Relaxed structures from a DFT study of a Ga dangling bond (backed by three N) near the interface of SiO2 on the polar faces of GaN

They can include metastable forms and reference structures, such as a clean host or a free molecule. Learned potentials proposed many of the starting structures, and made any amorphous part.

A reaction's end (ClGa79H5N75O73Si33), relaxed in r2SCAN:
266
Lattice="11.4786 0 0 -0.4415 11.4701 0 0.483 -0.349 25.1699" pbc="T T T"
N 2.3 8.869 0.428
N 8.456 7.222 0.507
N 4.593 11.134 0.594
N 9.379 4.202 0.694
N 6.249 4.9 0.74
N 3.224 5.753 0.707
N 0.115 6.498 0.708
N 5.411 8.031 0.677
N 1.885 0.48 0.845
N 1.01 3.488 0.842
N 10.705 9.58 0.818
N 7.718 10.374 0.836
N 10.312 1.208 0.9
N 7.196 1.944 0.89
N 4.112 2.742 0.961
Ga 10.25 7.752 1.246
Ga 4.072 9.367 1.206
Ga 3.718 0.901 1.339
Ga 8.013 5.451 1.264
Ga 1.879 7.08 1.254
Ga 7.197 8.569 1.321
Ga 1.024 10.107 1.31
Ga 6.757 0.132 1.379
Ga 8.975 2.45 1.43
Ga 2.764 4.015 1.427
Ga 11.12 4.757 1.356
Ga 4.998 6.222 1.364
Ga 0.561 1.724 1.495
Ga 5.882 3.205 1.521
Ga 9.451 10.907 1.484
N 1.9 7.056 3.237
N 10.248 7.787 3.235
N 4.095 9.329 3.206
N 6.757 0.135 3.34
N 3.682 0.903 3.322
N 11.145 4.735 3.315
N 8.06 5.507 3.253
N 4.99 6.269 3.307
N 7.191 8.55 3.275
N 1.02 10.08 3.272
N 0.583 1.692 3.414
N 8.951 2.45 3.381
N 5.874 3.203 3.436
N 2.77 3.991 3.362
N 9.416 10.859 3.406
Ga 1.913 0.388 3.949
Ga 3.22 5.783 3.939
Ga 0.12 6.537 3.89
Ga 8.506 7.272 3.932
Ga 5.417 8.063 3.917
Ga 2.353 8.826 3.913
Ga 10.737 9.552 3.935
Ga 4.549 11.089 3.947
Ga 10.286 1.181 4.015
Ga 7.196 1.911 4.013
Ga 4.089 2.691 3.99
Ga 1.003 3.488 3.99
Ga 9.373 4.248 3.96
Ga 6.318 5.009 3.979
Ga 7.638 10.328 3.972
N 1.9 0.382 5.901
N 4.092 2.698 5.942
N 1.007 3.472 5.925
N 9.37 4.241 5.913
N 6.311 5.006 5.931
N 3.241 5.768 5.89
N 0.131 6.532 5.862
N 8.506 7.277 5.897
N 5.434 8.055 5.892
N 2.364 8.826 5.872
N 10.739 9.561 5.886
N 7.642 10.329 5.93
N 4.558 11.089 5.908
N 10.287 1.166 5.957
N 7.187 1.917 5.953
Ga 3.664 0.89 6.525
Ga 0.592 1.67 6.541
Ga 2.769 3.997 6.54
Ga 11.145 4.744 6.508
Ga 1.911 7.041 6.486
Ga 10.27 7.796 6.528
Ga 1.016 10.069 6.537
Ga 6.76 0.13 6.577
Ga 8.954 2.446 6.558
Ga 5.873 3.217 6.557
Ga 8.061 5.511 6.597
Ga 4.997 6.28 6.568
Ga 7.196 8.552 6.573
Ga 4.121 9.317 6.566
Ga 9.42 10.831 6.557
N 11.134 4.728 8.449
N 1.938 7.036 8.419
N 6.767 0.134 8.535
N 3.662 0.891 8.466
N 0.613 1.665 8.489
N 8.952 2.433 8.493
N 5.869 3.22 8.512
N 2.755 4.007 8.5
N 5.01 6.277 8.543
N 10.261 7.791 8.479
N 7.209 8.555 8.54
N 4.14 9.316 8.543
N 1.016 10.054 8.49
N 9.443 10.822 8.511
N 8.043 5.5 8.566
Ga 4.084 2.688 9.037
Ga 0.162 6.526 8.99
Ga 1.915 0.357 9.142
Ga 10.306 1.165 9.089
Ga 0.969 3.467 9.088
Ga 9.38 4.208 9.142
Ga 3.238 5.794 9.14
Ga 2.345 8.793 9.12
Ga 4.545 11.134 9.146
Ga 7.19 1.934 9.154
Ga 8.518 7.28 9.21
Ga 5.475 8.038 9.219
Ga 10.751 9.537 9.196
Ga 7.682 10.341 9.185
Ga 6.28 4.978 9.253
N 0.236 6.528 10.857
N 10.339 1.182 10.994
N 4.022 2.712 10.954
N 1.931 0.313 11.079
N 7.167 1.944 11.098
N 0.935 3.488 11.102
N 9.379 4.185 11.085
N 3.257 5.767 11.121
N 2.39 8.768 11.063
N 7.737 10.371 11.123
N 4.512 11.172 11.134
N 8.512 7.263 11.194
N 5.492 8.057 11.247
N 10.788 9.463 11.207
N 6.232 4.947 11.269
Ga 2.728 3.985 11.409
Ga 4.126 9.353 11.495
Ga 11.115 4.857 11.587
Ga 6.79 0.156 11.73
Ga 0.601 1.603 11.68
Ga 8.974 2.383 11.725
Ga 10.356 7.601 11.664
Ga 9.535 10.872 11.745
Ga 3.642 1.024 11.805
Ga 5.769 3.102 11.763
Ga 8.042 5.437 11.791
Ga 1.892 7.013 11.789
Ga 1.087 10.018 11.845
Ga 7.283 8.634 11.921
Ga 4.96 6.277 11.984
O 10.669 6.023 13.064
O 4.972 2.144 13.231
H 1.709 6.907 13.297
O 10.685 -0.055 13.361
Cl 1.871 1.811 13.543
O 8.916 1.929 13.473
O 6.127 11.251 13.453
O 8.223 5.294 13.579
O 1.495 9.741 13.588
O 7.429 8.966 13.717
O 4.786 6.364 13.801
Si 9.725 0.828 14.346
Si 9.648 5.561 14.263
Si 6.986 10.345 14.472
Si 5.026 2.488 14.836
O 6.138 3.677 14.914
O 3.192 8.127 14.912
Si 2.352 9.519 14.919
O 10.188 4.23 14.982
O 3.448 10.723 14.984
O 8.27 11.206 15.01
Si 3.909 6.692 15.126
O 3.598 3.052 15.346
O 2.748 5.528 15.265
O 9.662 6.819 15.287
O 10.595 1.646 15.461
O 5.427 1.219 15.745
O 5.952 10.165 15.722
O 1.008 3.501 15.805
Si 10.911 3.161 15.96
Si 2.509 4.079 15.96
Si 4.662 11.11 15.992
O 7.397 5.87 16.055
Si 6.823 4.343 16.215
O 1.459 9.555 16.255
Si 8.556 6.965 16.447
O 4.748 6.752 16.553
O 8.196 8.539 16.648
O 7.94 3.311 16.743
O 10.464 9.946 16.892
O 5.67 4.458 17.355
O 10.371 3.308 17.502
O 2.728 4.212 17.527
Si 0.468 9.632 17.502
Si 8.983 9.683 17.504
O 4.173 10.867 17.512
O 8.04 10.978 17.73
Si 5.288 5.95 17.886
O 9.152 6.5 17.88
Si 8.845 3.205 18.089
O 0.496 8.213 18.309
O 0.933 10.827 18.519
O 6.632 6.468 18.687
O 8.567 1.833 18.881
Si 4.845 -0.123 19.039
Si 7.978 0.337 19.04
Si 2.777 4.925 18.953
O 4.111 5.856 18.99
O 9.329 9.201 19.022
O 8.394 4.391 19.112
Si 8.163 6 19.069
O 6.386 0.324 19.183
O 1.476 5.855 19.188
O 3.964 1.216 19.292
Si 0.986 7.343 19.589
Si 1.181 -0.108 20.048
O 2.87 3.701 19.984
O 4.004 10.098 20.019
O 2.262 8.09 20.237
O 1.616 1.435 20.287
Si 3.093 2.141 20.306
Si 9.412 10.119 20.363
O 8.121 11.086 20.379
O 10.673 11.126 20.439
O 8.609 6.651 20.47
O 11.242 7.153 20.655
Si 2.853 9.419 20.945
O 1.653 10.5 21.063
Si 9.784 7.389 21.306
O 9.504 8.976 21.489
O 3.928 2.217 21.688
O 5.349 0.06 22.319
O 3.24 8.966 22.466
Si 4.823 1.492 22.802
O 9.678 6.771 22.829
O 5.733 8.974 23.395
O 4.927 4.49 23.492
O 11.067 4.595 23.531
O 1.125 7.656 23.497
O 9.775 2.238 23.611
O 6.04 2.252 23.571
O 8.367 4.428 23.624
O 2.33 5.054 23.551
O 6.978 6.575 23.644
O 1.122 1.206 23.725
O 7.789 -0.233 23.793
O 4.277 6.927 23.789
O 8.319 8.648 23.824
Si 2.286 8.716 23.773
Ga 5.601 10.715 23.763
O 9.913 10.665 23.819
Ga 0.762 5.908 23.914
Si 8.533 7.062 23.936
O 1.622 10.209 23.876
O 3.702 1.031 23.952
Si 9.793 3.778 24.037
Ga 6.607 4.018 23.958
Ga 10.856 0.906 24.095
Si 3.78 5.397 24.078
Si 5.739 7.573 24.074
Si 8.445 10.182 24.234
Si 2.307 0.288 24.254
H 7.648 1.563 25.033
H 1.501 3.086 24.988
H 11.134 9.352 24.971
H 4.682 2.418 25.116

A reaction's end (ClGa79H6N75O73Si33, net moment 1 μB), relaxed in HSE06:
267
Lattice="11.4786 0 0 -0.4415 11.4701 0 0.483 -0.349 25.1699" pbc="T T T"
N 2.312 8.859 0.43
N 8.467 7.219 0.505
N 4.605 11.128 0.597
N 9.393 4.195 0.69
N 6.262 4.892 0.734
N 3.238 5.743 0.701
N 0.13 6.487 0.711
N 5.424 8.026 0.677
N 1.899 0.47 0.845
N 1.023 3.478 0.841
N 10.719 9.574 0.817
N 7.729 10.366 0.839
N 10.324 1.201 0.898
N 7.21 1.936 0.89
N 4.127 2.731 0.958
Ga 10.267 7.746 1.247
Ga 4.085 9.361 1.206
Ga 3.731 0.894 1.345
Ga 8.027 5.444 1.259
Ga 1.893 7.069 1.253
Ga 7.209 8.561 1.321
Ga 1.037 10.098 1.311
Ga 6.769 0.126 1.381
Ga 8.988 2.444 1.43
Ga 2.778 4.005 1.422
Ga 11.134 4.747 1.357
Ga 5.013 6.214 1.358
Ga 0.573 1.715 1.492
Ga 5.896 3.197 1.517
Ga 9.465 10.9 1.482
N 8.077 5.499 3.246
N 1.914 7.048 3.23
N 10.265 7.779 3.231
N 4.109 9.321 3.201
N 6.772 0.127 3.338
N 3.695 0.894 3.319
N 11.16 4.727 3.311
N 5.006 6.26 3.296
N 7.208 8.542 3.269
N 1.035 10.072 3.268
N 0.597 1.684 3.408
N 8.968 2.444 3.377
N 5.891 3.196 3.427
N 2.784 3.983 3.352
N 9.432 10.852 3.401
Ga 1.926 0.382 3.947
Ga 3.236 5.776 3.929
Ga 0.135 6.527 3.888
Ga 8.523 7.263 3.928
Ga 5.433 8.053 3.908
Ga 2.367 8.816 3.906
Ga 10.751 9.544 3.932
Ga 4.563 11.081 3.941
Ga 10.302 1.174 4.012
Ga 7.213 1.906 4.006
Ga 4.105 2.685 3.981
Ga 1.017 3.48 3.983
Ga 9.39 4.241 3.961
Ga 6.335 5.002 3.971
Ga 7.655 10.32 3.964
N 1.913 0.378 5.895
N 7.207 1.914 5.942
N 4.109 2.692 5.926
N 1.022 3.465 5.911
N 9.391 4.234 5.911
N 6.332 4.998 5.917
N 3.256 5.763 5.871
N 0.145 6.522 5.856
N 8.524 7.267 5.888
N 5.453 8.045 5.876
N 2.377 8.816 5.86
N 10.753 9.552 5.879
N 7.663 10.319 5.917
N 4.573 11.081 5.899
N 10.305 1.159 5.952
Ga 3.679 0.889 6.511
Ga 0.607 1.672 6.542
Ga 5.888 3.212 6.545
Ga 2.784 3.992 6.524
Ga 11.168 4.733 6.514
Ga 1.927 7.029 6.479
Ga 10.288 7.785 6.523
Ga 4.136 9.302 6.544
Ga 1.032 10.062 6.522
Ga 6.783 0.124 6.551
Ga 8.974 2.439 6.555
Ga 8.079 5.501 6.59
Ga 5.012 6.269 6.553
Ga 7.213 8.542 6.558
Ga 9.438 10.825 6.55
N 1.951 7.022 8.405
N 6.795 0.128 8.502
N 3.679 0.889 8.451
N 0.629 1.671 8.489
N 8.973 2.426 8.491
N 5.884 3.215 8.495
N 2.772 4.005 8.459
N 11.163 4.714 8.452
N 5.028 6.263 8.514
N 10.279 7.783 8.474
N 7.228 8.546 8.522
N 4.156 9.295 8.516
N 1.03 10.046 8.474
N 9.461 10.82 8.504
N 8.066 5.492 8.558
Ga 4.084 2.71 9.029
Ga 0.18 6.514 8.987
Ga 1.922 0.352 9.1
Ga 10.327 1.161 9.093
Ga 7.203 1.929 9.13
Ga 1.025 3.475 9.128
Ga 9.408 4.202 9.138
Ga 3.252 5.767 9.146
Ga 2.357 8.777 9.093
Ga 4.576 11.116 9.072
Ga 6.295 4.974 9.232
Ga 8.534 7.273 9.197
Ga 5.494 8.014 9.19
Ga 10.766 9.532 9.182
Ga 7.698 10.332 9.163
N 4.026 2.716 10.928
N 0.241 6.52 10.858
N 10.364 1.169 11.008
N 2.399 8.776 11.036
N 1.939 0.317 11.056
N 7.178 1.935 11.073
N 0.983 3.493 11.114
N 9.396 4.18 11.083
N 3.28 5.783 11.071
N 7.744 10.364 11.1
N 4.552 11.132 11.052
N 6.246 4.946 11.247
N 8.526 7.264 11.185
N 5.514 8.044 11.219
N 10.8 9.464 11.19
Ga 4.147 9.326 11.424
Ga 3.683 0.972 11.556
Ga 0.636 1.657 11.626
Ga 11.146 4.839 11.589
Ga 10.37 7.6 11.641
Ga 6.805 0.147 11.691
Ga 8.984 2.376 11.705
Ga 5.762 3.1 11.698
Ga 1.925 6.994 11.75
Ga 9.536 10.86 11.736
Ga 2.782 4.016 11.785
Ga 8.054 5.432 11.768
Ga 1.098 10.006 11.824
Ga 7.287 8.632 11.901
Ga 4.947 6.267 11.954
O 10.659 6.004 13.07
O 5 2.165 13.222
H 1.732 6.919 13.267
O 10.519 -0.166 13.421
O 6.062 11.253 13.411
O 8.883 1.934 13.458
O 8.195 5.307 13.567
O 1.467 9.672 13.57
Cl 1.557 1.434 13.713
O 7.386 8.997 13.7
O 4.771 6.408 13.794
Si 9.618 5.564 14.249
Si 9.627 0.812 14.352
Si 6.911 10.361 14.445
H 2.774 2.433 14.612
Si 5.05 2.452 14.789
Si 2.29 9.493 14.918
O 5.994 3.723 15.018
O 10.124 4.235 15.001
O 3.172 8.131 14.973
O 3.348 10.729 15.02
O 8.566 -0.202 15.057
Si 3.92 6.714 15.125
O 3.406 2.965 15.203
O 2.757 5.535 15.285
O 9.618 6.807 15.294
O 10.504 1.641 15.472
O 5.86 10.156 15.681
O 5.313 1.22 15.764
O 0.932 3.526 15.83
Si 10.817 3.149 15.962
Si 2.394 4.15 15.981
Si 4.583 11.086 15.998
O 7.365 5.844 16.091
O 1.375 9.519 16.237
Si 6.776 4.34 16.292
Si 8.525 6.947 16.461
O 4.742 6.732 16.567
O 8.148 8.512 16.671
O 7.873 3.271 16.767
O 10.405 9.924 16.908
O 5.65 4.458 17.447
O 10.307 3.293 17.512
O 2.77 4.16 17.51
Si 0.411 9.608 17.499
Si 8.93 9.659 17.522
O 4.15 10.851 17.528
O 7.992 10.952 17.759
Si 5.264 5.964 17.923
O 9.117 6.478 17.891
Si 8.788 3.179 18.112
O 0.458 8.192 18.31
O 0.89 10.808 18.5
O 6.602 6.484 18.723
O 8.52 1.811 18.907
Si 2.759 4.896 18.949
O 4.067 5.852 19.001
O 9.284 9.178 19.034
Si 4.82 -0.154 19.058
Si 7.944 0.31 19.07
O 8.337 4.378 19.116
O 1.445 5.816 19.125
Si 8.132 5.991 19.086
O 6.356 0.29 19.217
O 3.945 1.19 19.294
Si 0.961 7.303 19.568
Si 1.153 -0.146 20.036
O 2.832 3.662 19.961
O 3.969 10.064 20.019
O 2.247 8.03 20.212
O 1.61 1.387 20.297
Si 3.077 2.107 20.312
Si 9.391 10.097 20.369
O 8.1 11.062 20.402
O 10.644 11.112 20.421
O 8.598 6.629 20.481
O 11.229 7.1 20.641
Si 2.82 9.361 20.931
O 1.606 10.424 21.029
Si 9.781 7.362 21.308
O 9.52 8.951 21.484
O 3.924 2.207 21.678
O 5.35 0.063 22.332
O 3.221 8.919 22.443
Si 4.822 1.494 22.802
O 9.672 6.763 22.83
O 5.725 8.971 23.399
O 4.949 4.514 23.475
O 11.074 4.599 23.53
O 2.351 5.055 23.546
O 1.13 7.649 23.517
O 9.801 2.24 23.605
O 6.032 2.264 23.559
O 8.379 4.419 23.625
O 6.984 6.576 23.647
O 1.131 1.181 23.731
O 7.795 -0.242 23.804
O 4.283 6.932 23.8
O 8.318 8.645 23.823
Si 2.299 8.698 23.78
Ga 5.609 10.713 23.769
O 9.913 10.659 23.827
Ga 0.782 5.896 23.924
Si 8.535 7.062 23.941
O 1.668 10.203 23.869
O 3.703 1.042 23.95
Si 9.806 3.776 24.037
Ga 6.617 4.021 23.955
Ga 10.864 0.898 24.098
Si 3.797 5.399 24.077
Si 5.747 7.573 24.079
Si 8.45 10.176 24.244
Si 2.323 0.279 24.261
H 7.667 1.551 25.036
H 1.512 3.072 24.99
H 11.148 9.345 24.972
H 4.696 2.399 25.115

A reaction's end (ClGa79H6N75O73Si33, net moment 1 μB), relaxed in HSE06:
267
Lattice="11.4786 0 0 -0.4415 11.4701 0 0.483 -0.349 25.1699" pbc="T T T"
N 2.298 8.864 0.432
N 8.451 7.22 0.503
N 4.587 11.127 0.6
N 9.375 4.198 0.692
N 6.243 4.893 0.74
N 3.221 5.746 0.704
N 0.114 6.492 0.708
N 5.406 8.024 0.68
N 1.88 0.471 0.847
N 1.004 3.481 0.843
N 10.7 9.574 0.817
N 7.709 10.365 0.842
N 10.304 1.204 0.901
N 7.188 1.937 0.893
N 4.105 2.733 0.961
Ga 10.247 7.746 1.242
Ga 4.068 9.36 1.208
Ga 3.711 0.894 1.341
Ga 8.007 5.446 1.256
Ga 1.877 7.073 1.251
Ga 7.191 8.56 1.319
Ga 1.019 10.098 1.306
Ga 6.75 0.126 1.381
Ga 8.967 2.446 1.427
Ga 2.759 4.008 1.422
Ga 11.116 4.751 1.352
Ga 4.993 6.215 1.361
Ga 0.554 1.716 1.49
Ga 5.874 3.197 1.519
Ga 9.445 10.901 1.479
N 8.05 5.499 3.246
N 1.892 7.047 3.233
N 10.24 7.777 3.228
N 4.086 9.32 3.205
N 6.745 0.125 3.339
N 3.672 0.893 3.32
N 11.136 4.727 3.309
N 4.981 6.26 3.303
N 7.182 8.541 3.271
N 1.012 10.069 3.266
N 0.573 1.683 3.408
N 8.94 2.443 3.376
N 5.863 3.195 3.432
N 2.761 3.982 3.356
N 9.406 10.849 3.4
Ga 1.903 0.378 3.941
Ga 3.211 5.774 3.933
Ga 0.111 6.528 3.882
Ga 8.497 7.263 3.924
Ga 5.407 8.053 3.912
Ga 2.344 8.816 3.908
Ga 10.727 9.542 3.926
Ga 4.538 11.08 3.943
Ga 10.275 1.172 4.003
Ga 7.185 1.903 4.005
Ga 4.079 2.682 3.985
Ga 0.994 3.48 3.979
Ga 9.363 4.241 3.951
Ga 6.309 5 3.971
Ga 7.627 10.319 3.963
N 1.885 0.369 5.889
N 10.271 1.153 5.942
N 7.172 1.907 5.943
N 4.078 2.685 5.936
N 0.996 3.462 5.912
N 9.358 4.232 5.902
N 6.298 4.995 5.92
N 3.228 5.756 5.883
N 0.118 6.521 5.853
N 8.494 7.267 5.886
N 5.42 8.044 5.885
N 2.35 8.813 5.865
N 10.725 9.547 5.873
N 7.625 10.317 5.92
N 4.541 11.078 5.903
Ga 3.645 0.878 6.519
Ga 0.577 1.661 6.52
Ga 8.94 2.436 6.538
Ga 5.859 3.208 6.545
Ga 2.756 3.985 6.532
Ga 11.134 4.732 6.495
Ga 1.897 7.028 6.477
Ga 10.257 7.782 6.518
Ga 1 10.058 6.523
Ga 9.405 10.816 6.537
Ga 6.743 0.119 6.564
Ga 8.048 5.501 6.582
Ga 4.984 6.268 6.557
Ga 7.182 8.54 6.56
Ga 4.106 9.304 6.557
N 11.123 4.712 8.433
N 1.921 7.02 8.408
N 6.744 0.122 8.522
N 3.632 0.875 8.46
N 0.589 1.656 8.461
N 8.934 2.424 8.471
N 5.852 3.21 8.499
N 2.742 3.991 8.491
N 8.026 5.491 8.547
N 4.995 6.264 8.53
N 10.246 7.773 8.47
N 7.192 8.541 8.526
N 4.121 9.301 8.535
N 0.994 10.04 8.472
N 9.424 10.801 8.487
Ga 10.287 1.146 9.05
Ga 4.07 2.671 9.025
Ga 0.146 6.506 8.981
Ga 1.871 0.348 9.129
Ga 7.174 1.924 9.13
Ga 0.955 3.448 9.076
Ga 9.367 4.202 9.115
Ga 3.223 5.78 9.127
Ga 2.32 8.78 9.101
Ga 4.52 11.122 9.129
Ga 6.267 4.967 9.24
Ga 8.5 7.266 9.196
Ga 5.459 8.023 9.203
Ga 10.734 9.52 9.179
Ga 7.662 10.328 9.16
N 0.215 6.498 10.848
N 10.298 1.148 10.942
N 4.015 2.684 10.941
N 2.36 8.755 11.04
N 1.849 0.308 11.058
N 7.153 1.933 11.075
N 0.935 3.472 11.083
N 9.361 4.178 11.052
N 3.245 5.748 11.107
N 7.711 10.36 11.097
N 4.472 11.155 11.126
N 8.493 7.251 11.184
N 5.471 8.049 11.23
N 10.766 9.439 11.194
N 6.224 4.94 11.252
Ga 2.724 3.963 11.382
Ga 4.094 9.331 11.461
Ga 8.96 2.369 11.647
Ga 11.101 4.82 11.587
Ga 10.339 7.577 11.64
Ga 6.756 0.145 11.689
Ga 3.563 0.995 11.747
Ga 0.527 1.619 11.736
Ga 9.517 10.855 11.705
Ga 5.759 3.098 11.75
Ga 8.035 5.423 11.785
Ga 1.873 6.994 11.765
Ga 1.061 10.008 11.834
Ga 7.263 8.629 11.898
Ga 4.947 6.265 11.968
H 10.735 2.599 13.071
O 10.668 5.994 13.058
O 5.031 2.24 13.248
O 10.718 -0.042 13.312
H 1.702 6.907 13.282
O 6.62 -0.127 13.435
Cl 2.046 1.74 13.508
O 9.065 2.011 13.451
O 8.238 5.278 13.572
O 1.542 9.748 13.567
O 7.417 9.019 13.683
O 4.78 6.369 13.786
Si 9.799 0.834 14.333
Si 9.654 5.554 14.266
Si 7.002 10.4 14.438
Si 5.06 2.537 14.843
O 3.213 8.134 14.914
Si 2.373 9.521 14.914
O 6.185 3.702 14.964
O 10.191 4.251 15.038
O 3.466 10.721 15.006
O 8.304 11.248 14.964
Si 3.922 6.696 15.119
O 2.748 5.552 15.264
O 9.662 6.828 15.272
O 3.637 3.104 15.363
O 10.642 1.647 15.464
O 5.422 1.246 15.738
O 5.985 10.221 15.696
O 1.034 3.497 15.771
Si 10.942 3.167 15.972
Si 2.523 4.103 15.957
Si 4.682 11.139 15.99
O 7.422 5.881 16.08
O 1.462 9.547 16.238
Si 6.859 4.356 16.262
O 4.772 6.739 16.542
Si 8.581 6.976 16.453
O 8.223 8.548 16.66
O 7.98 3.329 16.781
O 10.485 9.944 16.896
O 5.705 4.466 17.397
O 10.415 3.289 17.518
O 2.704 4.246 17.526
Si 0.489 9.625 17.497
Si 9.009 9.689 17.517
O 4.226 10.882 17.517
O 8.08 10.992 17.739
Si 5.31 5.963 17.89
O 9.175 6.511 17.884
Si 8.89 3.214 18.116
O 0.522 8.209 18.307
O 0.955 10.821 18.508
O 6.655 6.478 18.695
O 8.599 1.845 18.904
Si 4.887 -0.122 19.047
Si 2.795 4.94 18.956
O 4.123 5.878 18.981
O 9.358 9.214 19.031
Si 8.015 0.348 19.05
O 8.446 4.408 19.131
Si 8.187 6.012 19.073
O 6.427 0.322 19.2
O 1.497 5.861 19.225
O 4.008 1.216 19.303
Si 1.002 7.352 19.598
Si 1.212 -0.099 20.03
O 2.918 3.704 19.967
O 4.038 10.097 20.019
O 1.644 1.446 20.248
O 2.272 8.111 20.236
Si 3.122 2.145 20.294
Si 9.447 10.13 20.369
O 8.162 11.1 20.387
O 10.712 11.129 20.437
O 8.625 6.674 20.469
O 11.254 7.168 20.659
Si 2.877 9.43 20.943
O 1.694 10.526 21.047
Si 9.797 7.403 21.309
O 9.529 8.99 21.495
O 3.925 2.216 21.692
O 5.351 0.069 22.335
O 3.243 8.971 22.466
Si 4.814 1.495 22.809
O 9.671 6.783 22.828
O 5.727 8.972 23.408
O 4.939 4.52 23.479
O 11.06 4.604 23.536
O 1.145 7.646 23.502
O 9.783 2.245 23.61
O 6.017 2.264 23.583
O 8.365 4.429 23.63
O 2.337 5.047 23.553
O 6.974 6.578 23.647
O 1.115 1.189 23.737
O 7.781 -0.235 23.813
O 4.267 6.937 23.8
O 8.308 8.648 23.825
Si 2.297 8.709 23.776
Ga 5.596 10.713 23.772
O 9.9 10.664 23.837
Ga 0.772 5.901 23.916
Si 8.526 7.065 23.934
O 1.631 10.2 23.88
O 3.692 1.028 23.953
Si 9.791 3.782 24.038
Ga 6.604 4.023 23.957
Ga 10.848 0.904 24.097
Si 3.783 5.401 24.077
Si 5.735 7.571 24.08
Si 8.435 10.178 24.245
Si 2.304 0.278 24.259
H 7.64 1.552 25.04
H 1.496 3.075 24.991
H 11.129 9.348 24.972
H 4.68 2.402 25.118
